Relaxed crystal structures

In2TeO6 (P321), relaxed in r2SCAN:
{"group": "P321", "cell": {"a": 8.923, "c": 4.845}, "sites": [["In", "3e", 0.3698, 0, 0], ["In", "3f", 0.7065, 0, 0.5], ["Te", "1a", 0, 0, 0], ["Te", "2d", "1/3", "2/3", 0.4913], ["O", "6g", 0.0864, 0.2059, 0.2194], ["O", "6g", 0.1285, 0.5887, 0.2677], ["O", "6g", 0.2206, 0.46, 0.7148]]}

In2WO6 (P321), relaxed in r2SCAN:
{"group": "P321", "cell": {"a": 8.9, "c": 4.828}, "sites": [["In", "3e", 0.373, 0, 0], ["In", "3f", 0.7094, 0, 0.5], ["W", "1a", 0, 0, 0], ["W", "2d", "1/3", "2/3", 0.4975], ["O", "6g", 0.082, 0.2047, 0.2217], ["O", "6g", 0.1294, 0.5897, 0.2726], ["O", "6g", 0.2227, 0.4612, 0.7225]]}

In2Ge2O7 (C2/m), relaxed in r2SCAN:
{"group": "C2/m", "cell": {"a": 6.701, "b": 8.823, "c": 4.944, "beta": 102.48}, "sites": [["In", "4g", 0, 0.3072, 0], ["Ge", "4i", 0.2338, 0, 0.407], ["O", "2c", 0, 0, 0.5], ["O", "4i", 0.4087, 0, 0.7269], ["O", "8j", 0.2399, 0.1654, 0.2116]]}

InVO4 (P-1), relaxed in r2SCAN:
{"group": "P-1", "cell": {"a": 4.748, "b": 5.728, "c": 5.054, "alpha": 85.1, "beta": 91.68, "gamma": 84.16}, "sites": [["In", "2i", -0.0165, 0.1963, 0.2221], ["V", "2i", 0.5474, 0.6933, 0.2705], ["O", "2i", 0.2454, 0.1216, 0.5907], ["O", "2i", 0.745, 0.121, 0.8831], ["O", "2i", 0.2722, 0.3888, 0.0076], ["O", "2i", 0.7003, 0.394, 0.4435]]}

Ba2In2O5 (Ima2), relaxed in r2SCAN:
{"group": "Ima2", "cell": {"a": 16.709, "b": 6.135, "c": 5.982}, "sites": [["Ba", "8c", 0.109, 0.0153, 0], ["In", "4a", 0, 0, 0.4952], ["In", "4b", 0.25, 0.5632, 0.0263], ["O", "4b", 0.25, 0.6332, 0.3687], ["O", "8c", 0.0081, 0.7459, 0.2488], ["O", "8c", 0.1371, 0.0537, 0.4742]]}
